Relaxed structures from a DFT study of N on O's site in a stack of orthorhombic Hf0.5Zr0.5O2 between W(001) electrodes with 6.0 more O per nm²

They can include metastable forms and reference structures, such as a clean host or a free molecule. Learned potentials proposed many of the starting structures, and made any amorphous part.

A periodic cell (Hf30NO135W78Zr30), relaxed in r2SCAN:
274
Lattice="11.3919 0 0 0.3881 11.6729 0 0.3466 0.543 26.3883" pbc="T T T"
W 0.462 3.22 0.044
W 9.317 4.955 0.016
W 6.738 6.82 0.013
W 11.22 7.688 -0.001
W 8.519 9.452 0.008
W 2.332 5.967 0.09
W 4.103 8.659 0.062
W 10.009 0.479 0.171
W 6.341 9.156 1.539
W 3.83 11.016 1.461
W 7.836 0.105 1.629
W 0.802 0.98 1.561
W 5.307 2.011 1.63
W 9.612 2.731 1.625
W 2.657 3.796 1.645
W 7.102 4.601 1.569
W 11.464 5.464 1.599
W 4.52 6.452 1.568
W 8.943 7.232 1.577
W 1.946 8.201 1.573
W 10.748 9.912 1.567
W 3.053 1.502 3.12
W 6.724 6.859 3.143
W 4.154 8.696 3.148
W 5.995 11.372 3.148
W 10.01 0.55 3.223
W 7.445 2.358 3.192
W 0.443 3.237 3.199
W 4.89 4.196 3.167
W 9.273 5.028 3.179
W 2.289 5.978 3.197
W 11.112 7.732 3.177
W 8.57 9.532 3.167
W 1.586 10.457 3.151
W 4.501 6.41 4.639
W 3.8 10.924 4.637
W 0.842 1.024 4.713
W 5.252 1.923 4.747
W 2.666 3.711 4.687
W 7.074 4.597 4.714
W 11.466 5.497 4.725
W 8.908 7.297 4.696
W 1.939 8.218 4.664
W 6.349 9.107 4.672
W 10.773 10.012 4.7
W 7.801 0.113 4.777
W 9.642 2.801 4.755
W 9.976 0.633 6.34
W 3.071 1.432 6.307
W 4.863 4.178 6.306
W 9.248 5.039 6.298
W 2.282 5.962 6.29
W 6.673 6.835 6.258
W 11.106 7.761 6.28
W 4.125 8.65 6.285
W 8.613 9.569 6.309
W 1.629 10.454 6.284
W 5.987 11.286 6.309
W 7.419 2.351 6.357
W 0.468 3.296 6.359
W 4.459 6.452 7.642
W 2.703 3.707 7.68
W 3.789 10.804 7.732
W 0.801 1.011 7.804
W 8.77 7.24 7.807
W 1.774 8.075 7.787
W 6.425 9.098 7.779
W 10.84 10.122 7.76
W 5.392 1.864 7.918
W 7.128 4.647 7.886
W 11.327 5.725 7.929
W 9.703 2.959 7.955
W 8.147 11.525 8.127
O 6.181 0.721 9.308
O 9.878 6.387 9.285
O 11.828 11.443 9.34
O 8.404 3.869 9.351
O 8.867 1.036 9.549
O 1.718 1.769 9.5
O 2.772 4.261 9.509
O 4.25 6.705 9.55
O 7.788 7.83 9.535
O 10.612 9.08 9.451
O 5.523 9.266 9.512
O 6.338 5.211 9.747
O 3.369 10.632 9.679
O 1.785 8.196 9.8
O 4.889 2.841 9.855
O 10.677 2.976 9.867
O 0.639 5.554 9.921
O 8.244 10.483 9.981
Zr 3.692 8.52 10.433
Zr 8.135 5.894 10.456
Zr 11.336 7.421 10.547
Zr 10.184 10.828 10.531
Zr 1.082 3.666 10.59
Zr 4.446 4.88 10.582
Zr 2.121 11.845 10.75
Zr 8.905 2.478 10.914
Zr 7.027 9.158 10.955
Zr 5.256 1.296 11.071
O 7.098 1.892 11.868
O 8.247 4.337 11.938
O 9.796 6.489 11.877
O 3.679 6.679 11.904
O 10.611 9.044 11.925
O 6.229 11.129 11.898
O 0.608 11.189 11.936
O 1.244 1.928 12.014
O 2.881 4.113 11.964
O 5.181 8.782 11.962
O 3.424 0.519 12.063
O 7.295 7.265 12.115
O 2.782 9.655 12.193
O 9.248 0.364 12.264
O 5.593 5.037 12.411
O 1.077 7.374 12.433
O 0.468 4.651 12.469
O 10.05 2.723 12.628
O 8.149 9.701 12.636
O 4.88 2.47 12.753
Hf 2.139 5.771 13.135
Hf 5.36 6.983 13.145
Hf 4.557 10.413 13.141
Hf 9.968 4.725 13.205
Hf 9.164 8.034 13.2
Hf 0.93 9.345 13.151
Hf 7.844 11.685 13.204
Hf 11.082 1.089 13.273
Hf 2.906 2.421 13.265
Hf 6.628 3.505 13.258
O 7.263 1.736 14.426
O 3.66 6.546 14.447
O 5.168 8.738 14.418
O 6.056 11.247 14.415
O 1.203 1.872 14.531
O 2.762 4.057 14.519
O 8.153 4.253 14.476
O 9.677 6.381 14.462
O 10.581 8.864 14.468
O 0.675 11.035 14.45
O 3.385 10.491 14.849
O 6.098 6.112 14.917
O 7.897 8.11 14.929
O 1.638 8.448 14.93
O 9.949 1.119 15.014
O 3.636 1.426 14.98
O 10.577 3.819 15.045
O 1.012 5.807 14.962
O 8.512 10.833 15
O 5.545 3.506 15.094
Zr 5.537 1.446 15.722
Zr 8.877 2.687 15.748
Zr 7.957 6.111 15.749
Zr 3.498 8.431 15.732
Zr 6.821 9.666 15.704
Zr 1.054 3.795 15.809
Zr 4.38 5.019 15.785
Zr 11.339 7.323 15.762
Zr 10.398 10.768 15.783
Zr 2.361 11.988 15.802
O 7.343 1.916 17.001
O 8.226 4.433 17.018
O 9.766 6.614 17.012
O 3.77 6.79 17.041
O 5.302 8.94 16.996
O 10.695 9.098 17.021
O 0.802 11.299 17.014
O 6.184 11.43 16.975
O 1.349 2.123 17.091
O 2.875 4.29 17.099
O 2.847 9.491 17.439
O 4.895 2.405 17.53
O 10.046 2.73 17.525
O 0.419 4.804 17.541
O 5.575 5.077 17.531
O 7.323 7.101 17.523
O 1.116 7.391 17.512
O 8.012 9.722 17.467
O 3.133 0.391 17.55
O 9.785 11.762 17.556
Hf 6.622 3.48 18.248
Hf 7.871 11.728 18.243
Hf 11.118 1.173 18.317
Hf 9.901 4.747 18.276
Hf 5.442 7.063 18.321
Hf 9.039 8.155 18.279
Hf 0.974 9.42 18.267
Hf 4.589 10.476 18.268
Hf 3.017 2.408 18.361
Hf 2.13 5.824 18.356
O 7.258 1.737 19.545
O 8.126 4.231 19.546
O 10.56 8.902 19.542
O 0.684 11.062 19.528
O 6.1 11.213 19.506
O 9.639 6.411 19.557
O 3.66 6.51 19.617
O 5.129 8.73 19.551
O 1.233 1.837 19.65
O 2.675 4.035 19.664
O 5.434 3.492 19.947
O 9.95 1.182 20.037
O 10.582 3.809 19.998
O 7.874 8.165 20.014
O 1.638 8.447 19.968
O 3.415 10.488 20.02
O 8.514 10.797 19.995
O 3.679 1.424 20.097
O 0.96 5.827 20.083
O 6.081 6.128 20.092
Zr 5.592 1.43 20.779
Zr 11.292 7.389 20.825
Zr 10.37 10.815 20.771
Zr 8.865 2.718 20.851
Zr 4.417 4.951 20.885
Zr 7.956 6.144 20.862
Zr 3.458 8.464 20.868
Zr 6.827 9.69 20.863
Zr 2.414 11.985 20.904
Zr 0.958 3.81 20.957
O 0.791 11.263 22.049
O 8.21 4.477 22.118
O 9.784 6.661 22.141
O 5.277 8.974 22.136
O 10.664 9.191 22.12
O 6.188 11.467 22.065
O 7.366 1.979 22.215
O 3.726 6.822 22.241
O 1.361 2.119 22.258
O 2.859 4.336 22.259
O 4.948 2.562 22.359
O 10.258 2.909 22.424
O 1.194 7.588 22.456
O 2.823 9.6 22.509
O 8.085 9.823 22.528
O 9.773 11.976 22.473
O 11.838 5.008 22.625
O 5.622 5.082 22.583
O 7.332 7.243 22.58
O 3.223 0.483 22.759
Hf 11.043 1.175 23.231
Hf 3.155 2.539 23.268
Hf 0.931 9.568 23.333
Hf 9.878 4.816 23.364
Hf 2.099 6.05 23.376
Hf 5.484 7.037 23.389
Hf 9.097 8.226 23.429
Hf 4.592 10.454 23.445
Hf 7.843 11.781 23.382
Hf 6.541 3.466 23.49
O 8.287 3.852 24.619
O 10.799 8.774 24.619
O 6.166 11.109 24.591
O 0.942 11.309 24.565
O 4.7 3.399 24.706
O 9.314 6.375 24.653
O 5.089 8.561 24.692
O 3.677 5.945 24.825
O 9.002 11.011 24.834
O 6.893 1.697 24.851
O 10.141 1.757 24.872
N 2.059 3.158 24.983
O 6.337 6.061 24.998
O 1.471 7.24 25.011
O 10.966 4.53 25.088
O 7.96 8.605 25.082
O 3.234 10.155 25.068
O 4.002 0.739 25.906
W 3.457 2.566 26.221
W 7.744 2.991 26.337
W 5.279 4.789 26.285
W 1.864 10.868 26.358
W 6.437 12.045 26.381
